Relaxed structures: Cmc21 BaZnF4(110) on Cmc21 Si2N2O(100)

2 cells of BaZnF4(110) on 3 of Si2N2O(100), with [001] along [010]; the film is strained by −2.6% and −4.8% in the plane and +3.6% along its normal. The learned potential PET-MAD placed the film on the substrate, for up to three pairs of terminations. DFT then relaxed up to 6 Å on each side of the interface, with the rest of the substrate held and the rest of the film rigid, and the same atoms of each slab alone.

The interface (20 Ba, 80 F, 60 N, 30 O, 60 Si and 20 Zn atoms), relaxed in r2SCAN+rVV10:
270
Lattice="0 5.4893 0 -14.5465 0 0 0 0 57.6" pbc="T T F"
O -14.207 1.614 6.785
O -9.358 1.614 6.785
O -4.509 1.614 6.785
Si -14.489 1.877 8.253
Si -9.64 1.877 8.253
Si -4.791 1.877 8.253
N -11.33 2.065 8.825
N -6.482 2.065 8.825
N -1.633 2.065 8.825
N -13.787 3.452 8.85
Si -12.147 3.494 8.812
N -8.938 3.452 8.85
Si -7.298 3.494 8.812
N -4.09 3.452 8.85
Si -2.449 3.494 8.812
N -11.344 4.841 9.344
N -6.495 4.841 9.344
N -1.646 4.841 9.344
N -13.801 0.736 9.442
N -8.952 0.736 9.442
N -4.103 0.736 9.442
Si -12.135 0.851 9.744
Si -7.286 0.851 9.744
Si -2.437 0.851 9.744
Si -14.516 4.72 9.752
Si -9.667 4.72 9.752
Si -4.818 4.72 9.752
O -11.84 1.145 11.317
O -6.991 1.145 11.317
O -2.143 1.145 11.317
O -14.323 4.321 11.317
O -9.474 4.321 11.317
O -4.625 4.321 11.317
Si -12.123 0.83 12.886
Si -7.274 0.83 12.886
Si -2.425 0.83 12.886
Si -9.699 4.659 12.886
Si -4.85 4.659 12.886
Si -0.001 4.659 12.886
N -13.797 0.682 13.248
N -8.948 0.682 13.248
N -4.1 0.682 13.248
N -11.373 4.807 13.248
N -6.524 4.807 13.248
N -1.675 4.807 13.248
N -11.373 2.062 13.825
N -6.524 2.062 13.825
N -1.675 2.062 13.825
N -13.797 3.427 13.825
N -8.948 3.427 13.825
N -4.1 3.427 13.825
Si -9.699 1.915 14.188
Si -4.85 1.915 14.188
Si -0.001 1.915 14.188
Si -12.123 3.575 14.188
Si -7.274 3.575 14.188
Si -2.425 3.575 14.188
O -14.292 1.574 15.755
O -9.443 1.574 15.755
O -4.594 1.574 15.755
O -11.867 3.915 15.755
O -7.019 3.915 15.755
O -2.17 3.915 15.755
Si -9.699 1.915 17.323
Si -4.85 1.915 17.323
Si -0.001 1.915 17.323
Si -12.123 3.575 17.323
Si -7.274 3.575 17.323
Si -2.425 3.575 17.323
N -11.373 2.062 17.686
N -6.524 2.062 17.686
N -1.675 2.062 17.686
N -13.797 3.427 17.686
N -8.948 3.427 17.686
N -4.1 3.427 17.686
N -13.797 0.682 18.262
N -8.948 0.682 18.262
N -4.1 0.682 18.262
N -11.373 4.807 18.262
N -6.524 4.807 18.262
N -1.675 4.807 18.262
Si -12.123 0.83 18.625
Si -7.274 0.83 18.625
Si -2.425 0.83 18.625
Si -9.699 4.659 18.625
Si -4.85 4.659 18.625
Si -0.001 4.659 18.625
O -11.867 1.171 20.192
O -7.019 1.171 20.192
O -2.17 1.171 20.192
O -14.292 4.319 20.192
O -9.443 4.319 20.192
O -4.594 4.319 20.192
Si -12.123 0.83 21.76
Si -7.274 0.83 21.76
Si -2.425 0.83 21.76
Si -9.699 4.659 21.76
Si -4.85 4.659 21.76
Si -0.001 4.659 21.76
N -13.797 0.682 22.123
N -8.948 0.682 22.123
N -4.1 0.682 22.123
N -11.373 4.807 22.123
N -6.524 4.807 22.123
N -1.675 4.807 22.123
N -11.373 2.062 22.7
N -6.524 2.062 22.7
N -1.675 2.062 22.7
N -13.797 3.427 22.7
N -8.948 3.427 22.7
N -4.1 3.427 22.7
Si -9.699 1.915 23.062
Si -4.85 1.915 23.062
Si -0.001 1.915 23.062
Si -12.123 3.575 23.062
Si -7.274 3.575 23.062
Si -2.425 3.575 23.062
O -14.294 1.547 24.619
O -9.417 1.571 24.631
O -4.569 1.551 24.621
O -11.879 3.929 24.625
O -7.041 3.934 24.627
O -2.16 3.925 24.626
Si -9.71 1.88 26.206
Si -4.867 1.9 26.18
Si -0.017 1.875 26.18
Si -12.116 3.546 26.188
Si -7.284 3.561 26.192
Si -2.442 3.555 26.179
N -11.391 2.019 26.506
N -6.543 2.035 26.5
N -1.69 2.043 26.542
N -13.804 3.386 26.547
N -4.116 3.421 26.529
N -8.953 3.399 26.599
N -13.833 0.639 27.12
N -11.399 4.783 27.147
N -6.533 4.798 27.134
N -8.956 0.662 27.187
N -4.103 0.693 27.161
N -1.711 4.778 27.153
Si -0.032 4.639 27.403
Si -4.867 4.671 27.433
Si -9.735 4.65 27.484
Si -12.141 0.838 27.57
Si -7.255 0.84 27.564
Si -2.42 0.836 27.567
F -14.429 4.168 28.993
F -9.574 4.233 29.047
F -4.584 4.309 28.969
O -12.027 1.224 29.073
O -2.123 1.193 29.108
O -6.929 1.254 29.071
Zn -1.182 2.619 29.794
Zn -8.036 2.446 30.002
F -7.112 4.029 30.187
F -2.347 3.91 30.483
F -9.504 1.543 30.659
Ba -11.892 2.465 31.149
Ba -4.75 2.665 31.103
F -0.124 2.36 31.393
F -12.824 5.058 31.653
F -5.284 5.349 31.652
F -7.271 2.318 32.151
Ba -8.101 5.295 32.244
Ba -0.937 5.304 32.226
F -3.238 1.255 32.835
F -10.289 3.946 32.758
F -10.678 1.152 33.076
F -2.989 3.969 33.055
Zn -11.778 5.102 33.381
Zn -4.403 5.242 33.416
F -12.634 3.305 33.745
F -5.37 3.429 33.708
F -13.357 0.654 33.993
F -5.95 0.701 34.109
Zn -6.947 2.413 34.236
Zn -14.197 2.385 34.397
F -8.115 3.916 34.528
F -0.737 3.938 34.466
F -8.389 1.154 34.64
F -1.17 1.203 34.608
Ba -10.446 2.546 35.271
Ba -3.301 2.527 35.286
F -11.314 5.157 35.585
F -4.041 5.157 35.585
F -13.415 2.429 36.234
F -6.141 2.429 36.234
Ba -14.258 5.291 36.499
Ba -6.984 5.291 36.499
F -9.081 3.914 37.155
F -1.808 3.914 37.155
F -9.414 1.153 37.254
F -2.141 1.153 37.254
Zn -10.528 5.142 37.632
Zn -3.255 5.142 37.632
F -11.435 3.369 37.882
F -4.161 3.369 37.882
F -12.121 0.644 38.119
F -4.847 0.644 38.119
Zn -13.04 2.405 38.376
Zn -5.767 2.405 38.376
F -14.161 3.929 38.742
F -6.887 3.929 38.742
F -14.482 1.205 38.854
F -7.209 1.205 38.854
Ba -9.318 2.544 39.507
Ba -2.045 2.544 39.507
F -10.156 5.157 39.772
F -2.883 5.157 39.772
F -12.257 2.429 40.42
F -4.984 2.429 40.42
Ba -13.1 5.291 40.686
Ba -5.827 5.291 40.686
F -7.923 3.914 41.342
F -0.65 3.914 41.342
F -8.257 1.153 41.44
F -0.983 1.153 41.44
Zn -9.37 5.142 41.818
Zn -2.097 5.142 41.818
F -10.277 3.369 42.069
F -3.004 3.369 42.069
F -10.963 0.644 42.306
F -3.69 0.644 42.306
Zn -11.883 2.405 42.562
Zn -4.609 2.405 42.562
F -13.003 3.929 42.928
F -5.729 3.929 42.928
F -13.324 1.205 43.04
F -6.051 1.205 43.04
Ba -8.16 2.544 43.693
Ba -0.887 2.544 43.693
F -8.999 5.157 43.958
F -1.726 5.157 43.958
F -11.099 2.429 44.607
F -3.826 2.429 44.607
Ba -11.921 5.285 44.891
Ba -4.647 5.285 44.891
F -14.346 1.168 45.641
F -7.073 1.168 45.641
F -14.015 3.927 45.555
F -6.742 3.927 45.555
Zn -8.215 5.149 45.947
Zn -0.942 5.149 45.947
F -9.108 3.377 46.189
F -1.834 3.377 46.189
F -9.829 0.591 46.468
F -2.556 0.591 46.468
Zn -10.671 2.403 46.818
Zn -3.397 2.403 46.818
F -11.824 3.914 47.206
F -4.551 3.914 47.206
F -12.151 1.185 47.266
F -4.878 1.185 47.266
Ba -14.251 2.547 47.893
Ba -6.978 2.547 47.893
F -7.824 5.213 48.129
F -0.551 5.213 48.129
F -9.79 2.377 48.651
F -2.517 2.377 48.651
Ba -10.837 5.326 49.144
Ba -3.563 5.326 49.144
F -13.174 1.161 49.935
F -5.901 1.161 49.935
F -13.094 3.948 49.863
F -5.821 3.948 49.863
Zn -14.43 5.264 50.066
Zn -7.157 5.264 50.066
F -8.835 5.196 50.809
F -1.562 5.196 50.809

The strained slab of Cmc21 BaZnF4(110) alone (20 Ba, 80 F and 20 Zn atoms), relaxed in r2SCAN+rVV10:
120
Lattice="0 5.4893 0 -14.5465 0 0 0 0 34.56" pbc="T T F"
F -13.572 2.358 6.607
F -6.299 2.37 6.606
Zn -7.978 2.443 7.33
Zn -0.704 2.442 7.33
F -9.316 1.131 7.54
F -2.045 1.131 7.542
F -9.23 3.834 7.464
F -1.954 3.834 7.463
Ba -11.559 2.514 8.245
Ba -4.286 2.515 8.245
F -12.604 5.038 8.737
F -5.331 5.042 8.736
F -7.314 2.392 9.272
F -0.042 2.392 9.273
Ba -8.147 5.217 9.499
Ba -0.873 5.217 9.499
F -10.243 3.856 10.123
F -2.97 3.857 10.122
F -10.579 1.086 10.174
F -3.306 1.087 10.175
Zn -11.736 5.064 10.578
Zn -4.463 5.065 10.578
F -12.569 3.247 10.894
F -5.297 3.247 10.893
F -13.302 0.553 11.194
F -6.029 0.553 11.195
Zn -14.186 2.329 11.431
Zn -6.913 2.329 11.431
F -8.058 3.839 11.738
F -0.785 3.838 11.738
F -8.393 1.111 11.822
F -1.119 1.11 11.822
Ba -10.491 2.455 12.49
Ba -3.218 2.456 12.49
F -11.307 5.082 12.769
F -4.033 5.082 12.769
F -13.407 2.353 13.418
F -6.134 2.353 13.418
Ba -14.25 5.216 13.683
Ba -6.977 5.216 13.683
F -9.073 3.838 14.339
F -1.8 3.838 14.339
F -9.407 1.077 14.438
F -2.134 1.077 14.438
Zn -10.52 5.066 14.816
Zn -3.247 5.066 14.816
F -11.427 3.293 15.066
F -4.154 3.293 15.066
F -12.113 0.569 15.304
F -4.84 0.569 15.304
Zn -13.033 2.33 15.56
Zn -5.759 2.33 15.56
F -14.153 3.854 15.926
F -6.88 3.854 15.926
F -14.475 1.129 16.038
F -7.201 1.129 16.038
Ba -9.31 2.469 16.691
Ba -2.037 2.469 16.691
F -10.149 5.082 16.956
F -2.876 5.082 16.956
F -12.249 2.353 17.604
F -4.976 2.353 17.604
Ba -13.092 5.216 17.87
Ba -5.819 5.216 17.87
F -7.915 3.838 18.526
F -0.642 3.838 18.526
F -8.249 1.077 18.625
F -0.976 1.077 18.625
Zn -9.363 5.066 19.003
Zn -2.089 5.066 19.003
F -10.269 3.293 19.253
F -2.996 3.293 19.253
F -10.955 0.569 19.49
F -3.682 0.569 19.49
Zn -11.875 2.33 19.746
Zn -4.602 2.33 19.746
F -12.995 3.854 20.113
F -5.722 3.854 20.113
F -13.317 1.129 20.224
F -6.044 1.129 20.224
Ba -8.152 2.469 20.877
Ba -0.879 2.469 20.877
F -8.991 5.082 21.142
F -1.718 5.082 21.142
F -11.092 2.353 21.791
F -3.818 2.353 21.791
Ba -11.913 5.21 22.075
Ba -4.64 5.21 22.075
F -14.008 3.851 22.739
F -6.734 3.851 22.739
F -14.339 1.093 22.825
F -7.065 1.093 22.825
Zn -8.207 5.074 23.131
Zn -0.934 5.074 23.131
F -9.1 3.301 23.374
F -1.827 3.301 23.374
F -9.822 0.516 23.652
F -2.548 0.516 23.652
Zn -10.663 2.327 24.002
Zn -3.39 2.327 24.002
F -12.143 1.109 24.45
F -4.87 1.109 24.45
F -11.817 3.838 24.391
F -4.543 3.838 24.391
Ba -14.243 2.472 25.077
Ba -6.97 2.472 25.077
F -7.817 5.138 25.313
F -0.543 5.138 25.313
F -9.782 2.301 25.835
F -2.509 2.301 25.835
Ba -10.829 5.251 26.328
Ba -3.556 5.251 26.328
F -13.087 3.872 27.048
F -5.813 3.872 27.048
F -13.166 1.086 27.119
F -5.893 1.086 27.119
Zn -14.423 5.188 27.25
Zn -7.149 5.188 27.25
F -8.827 5.12 27.993
F -1.554 5.12 27.993
